Relaxed structures: Im-3m V(110) on P63mc PbI2(0001) [4H polytype]

17 cells of V(110) on 6 of PbI2(0001), with [2-21] along [11-20]; the film is strained by +2.6% and −0.9% in the plane and −1.4% along its normal. The learned potential PET-MAD placed the film on the substrate, for up to three pairs of terminations. DFT then relaxed up to 6 Å on each side of the interface, with the rest of the substrate held and the rest of the film rigid, and the same atoms of each slab alone.

The interface (I48Pb24V102), relaxed in r2SCAN+rVV10:
174
Lattice="-9.1394 0 0 2.2849 -11.8724 0 0 0 51.2" pbc="T T F"
I -6.857 -9.238 6.729
I -2.287 -9.238 6.729
I -4.572 -5.281 6.729
I -0.002 -5.281 6.729
I -6.857 -1.324 6.729
I -2.287 -1.324 6.729
Pb -4.57 -10.558 8.614
Pb -0.001 -10.558 8.614
Pb -6.855 -6.601 8.614
Pb -2.286 -6.601 8.614
Pb -4.57 -2.643 8.614
Pb -0.001 -2.643 8.614
I -4.573 -7.92 10.492
I -0.004 -7.92 10.492
I -6.858 -3.962 10.492
I -2.289 -3.962 10.492
I -4.574 -0.005 10.492
I -0.004 -0.005 10.492
I -4.57 -10.553 13.82
I 0 -10.553 13.82
I -6.855 -6.596 13.82
I -2.285 -6.596 13.82
I -4.57 -2.638 13.82
I 0 -2.638 13.82
Pb -6.855 -9.234 15.702
Pb -2.285 -9.234 15.702
Pb -4.57 -5.277 15.702
Pb 0 -5.277 15.702
Pb -6.855 -1.319 15.702
Pb -2.285 -1.319 15.702
I -4.57 -7.915 17.583
I 0 -7.915 17.583
I -6.855 -3.958 17.583
I -2.285 -3.958 17.583
I -4.57 0 17.583
I 0 0 17.583
I -6.855 -9.234 20.881
I -2.285 -9.234 20.881
I -4.57 -5.277 20.881
I 0 -5.277 20.881
I -6.855 -1.319 20.881
I -2.285 -1.319 20.881
Pb -4.57 -10.553 22.763
Pb 0 -10.553 22.763
Pb -6.855 -6.596 22.763
Pb -2.285 -6.596 22.763
Pb -4.57 -2.638 22.763
Pb 0 -2.638 22.763
I -4.57 -7.915 24.644
I 0 -7.915 24.644
I -6.855 -3.958 24.644
I -2.285 -3.958 24.644
I -4.57 0 24.644
I 0 0 24.644
I -7.629 -2.129 28.119
I -3.184 -0.559 28.118
I -7.021 -6.622 28.157
I -4.977 -10.1 28.347
I -1.548 -7.906 28.305
I -3.518 -4.314 28.542
Pb -0.172 -4.529 28.858
Pb 0.467 -10 29.269
Pb -4.317 -7.058 29.491
Pb -5.694 -0.296 29.907
Pb -1.214 -10.556 31.847
Pb 0.422 -3.652 31.837
I -3.347 -2.092 31.947
I -8.813 -0.282 31.9
I -1.941 -6.027 32.044
I 1.117 -8.053 32.059
I -5.527 -4.948 32.171
I -4.509 -9.202 32.253
V -5.323 -10.987 34.138
V -4.641 -3.221 34.121
V -8.691 -1.933 34.109
V -3.56 -0.414 34.123
V 1.208 -11.578 34.207
V -2.718 -10.235 34.203
V -0.142 -9.48 34.19
V -0.667 -4.702 34.232
V -7.246 -3.988 34.224
V -2.008 -2.613 34.248
V -6.667 -8.862 34.277
V -1.682 -7.468 34.321
V -3.3 -5.34 34.301
V -6.112 -1.18 34.302
V 0.872 -6.711 34.381
V -5.713 -6.102 34.54
V -4.234 -8.076 34.597
V -3.277 -11.659 36.209
V -0.73 -10.95 36.224
V 1.822 -10.281 36.227
V -0.082 -3.239 36.247
V -6.675 -2.54 36.215
V -4.095 -1.825 36.206
V -1.547 -1.155 36.194
V -8.141 -0.498 36.206
V -4.752 -9.618 36.331
V -2.177 -8.879 36.321
V 0.34 -8.16 36.298
V -1.153 -6.035 36.303
V -7.775 -5.313 36.345
V -5.21 -4.585 36.328
V -2.635 -3.913 36.25
V -6.271 -7.497 36.423
V -3.68 -6.687 36.435
V 1.285 -11.655 38.303
V -5.3 -10.975 38.339
V -2.73 -10.283 38.333
V -0.201 -9.568 38.332
V -7.22 -3.907 38.339
V -4.65 -3.215 38.34
V -2.101 -2.525 38.318
V -8.69 -1.847 38.333
V -6.116 -1.156 38.315
V -3.546 -0.463 38.332
V -6.793 -8.891 38.367
V -4.223 -8.165 38.412
V -1.675 -7.454 38.378
V 0.863 -6.751 38.384
V -5.732 -6.032 38.414
V -3.164 -5.31 38.371
V -0.615 -4.621 38.351
V -3.296 -11.636 40.409
V -0.743 -10.938 40.409
V 1.811 -10.239 40.409
V -4.775 -9.541 40.409
V -2.221 -8.843 40.409
V 0.332 -8.144 40.409
V -6.253 -7.446 40.409
V -3.7 -6.748 40.409
V -1.146 -6.049 40.409
V -7.732 -5.351 40.409
V -5.178 -4.652 40.409
V -2.624 -3.954 40.409
V -0.071 -3.256 40.409
V -6.657 -2.557 40.409
V -4.103 -1.859 40.409
V -1.549 -1.161 40.409
V -8.135 -0.462 40.409
V 1.275 -11.643 42.522
V -5.311 -10.945 42.522
V -2.757 -10.246 42.522
V -0.204 -9.548 42.522
V -6.789 -8.85 42.522
V -4.236 -8.151 42.522
V -1.682 -7.453 42.522
V 0.872 -6.755 42.522
V -5.714 -6.056 42.522
V -3.161 -5.358 42.522
V -0.607 -4.66 42.522
V -7.193 -3.961 42.522
V -4.639 -3.263 42.522
V -2.085 -2.564 42.522
V -8.671 -1.866 42.522
V -6.117 -1.168 42.522
V -3.564 -0.469 42.522
V -3.294 -11.646 44.458
V -0.741 -10.948 44.458
V 1.813 -10.249 44.458
V -4.773 -9.551 44.458
V -2.219 -8.853 44.458
V 0.335 -8.154 44.458
V -6.251 -7.456 44.458
V -3.697 -6.758 44.458
V -1.144 -6.059 44.458
V -7.729 -5.361 44.458
V -5.176 -4.662 44.458
V -2.622 -3.964 44.458
V -0.068 -3.266 44.458
V -6.654 -2.567 44.458
V -4.101 -1.869 44.458
V -1.547 -1.171 44.458
V -8.133 -0.472 44.458

The strained slab of Im-3m V(110) alone (V102), relaxed in r2SCAN+rVV10:
102
Lattice="-9.1394 0 0 2.2849 -11.8724 0 0 0 24" pbc="T T F"
V 1.273 -11.633 6.954
V -5.313 -10.935 6.954
V -2.759 -10.237 6.954
V -0.205 -9.538 6.954
V -6.791 -8.84 6.954
V -4.237 -8.142 6.954
V -1.684 -7.443 6.954
V 0.87 -6.745 6.954
V -5.716 -6.047 6.954
V -3.162 -5.348 6.954
V -0.609 -4.65 6.954
V -7.194 -3.951 6.954
V -4.641 -3.253 6.954
V -2.087 -2.555 6.954
V -8.673 -1.856 6.954
V -6.119 -1.158 6.954
V -3.565 -0.459 6.954
V -3.296 -11.632 8.906
V -0.743 -10.934 8.906
V 1.811 -10.236 8.906
V -4.775 -9.537 8.906
V -2.221 -8.839 8.906
V 0.333 -8.14 8.906
V -6.253 -7.442 8.906
V -3.7 -6.744 8.906
V -1.146 -6.045 8.906
V -7.732 -5.347 8.906
V -5.178 -4.648 8.906
V -2.624 -3.95 8.906
V -0.071 -3.252 8.906
V -6.657 -2.553 8.906
V -4.103 -1.855 8.906
V -1.549 -1.157 8.906
V -8.135 -0.458 8.906
V 1.273 -11.63 10.988
V -5.312 -10.932 10.988
V -2.759 -10.234 10.988
V -0.205 -9.535 10.988
V -6.791 -8.837 10.988
V -4.237 -8.139 10.988
V -1.683 -7.44 10.988
V 0.87 -6.742 10.988
V -5.716 -6.043 10.988
V -3.162 -5.345 10.988
V -0.608 -4.647 10.988
V -7.194 -3.948 10.988
V -4.64 -3.25 10.988
V -2.087 -2.552 10.988
V -8.672 -1.853 10.988
V -6.119 -1.155 10.988
V -3.565 -0.456 10.988
V -3.297 -11.632 13.026
V -0.743 -10.933 13.026
V 1.81 -10.235 13.026
V -4.775 -9.537 13.026
V -2.222 -8.838 13.026
V 0.332 -8.14 13.026
V -6.254 -7.441 13.026
V -3.7 -6.743 13.026
V -1.147 -6.045 13.026
V -7.732 -5.346 13.026
V -5.179 -4.648 13.026
V -2.625 -3.95 13.026
V -0.071 -3.251 13.026
V -6.657 -2.553 13.026
V -4.103 -1.854 13.026
V -1.55 -1.156 13.026
V -8.136 -0.458 13.026
V 1.274 -11.639 15.139
V -5.312 -10.94 15.139
V -2.758 -10.242 15.139
V -0.204 -9.544 15.139
V -6.79 -8.845 15.139
V -4.236 -8.147 15.139
V -1.683 -7.449 15.139
V 0.871 -6.75 15.139
V -5.715 -6.052 15.139
V -3.161 -5.353 15.139
V -0.607 -4.655 15.139
V -7.193 -3.957 15.139
V -4.64 -3.258 15.139
V -2.086 -2.56 15.139
V -8.672 -1.861 15.139
V -6.118 -1.163 15.139
V -3.564 -0.465 15.139
V -3.295 -11.642 17.075
V -0.741 -10.943 17.075
V 1.813 -10.245 17.075
V -4.773 -9.546 17.075
V -2.22 -8.848 17.075
V 0.334 -8.15 17.075
V -6.252 -7.451 17.075
V -3.698 -6.753 17.075
V -1.144 -6.055 17.075
V -7.73 -5.356 17.075
V -5.176 -4.658 17.075
V -2.623 -3.959 17.075
V -0.069 -3.261 17.075
V -6.655 -2.563 17.075
V -4.101 -1.864 17.075
V -1.547 -1.166 17.075
V -8.133 -0.468 17.075
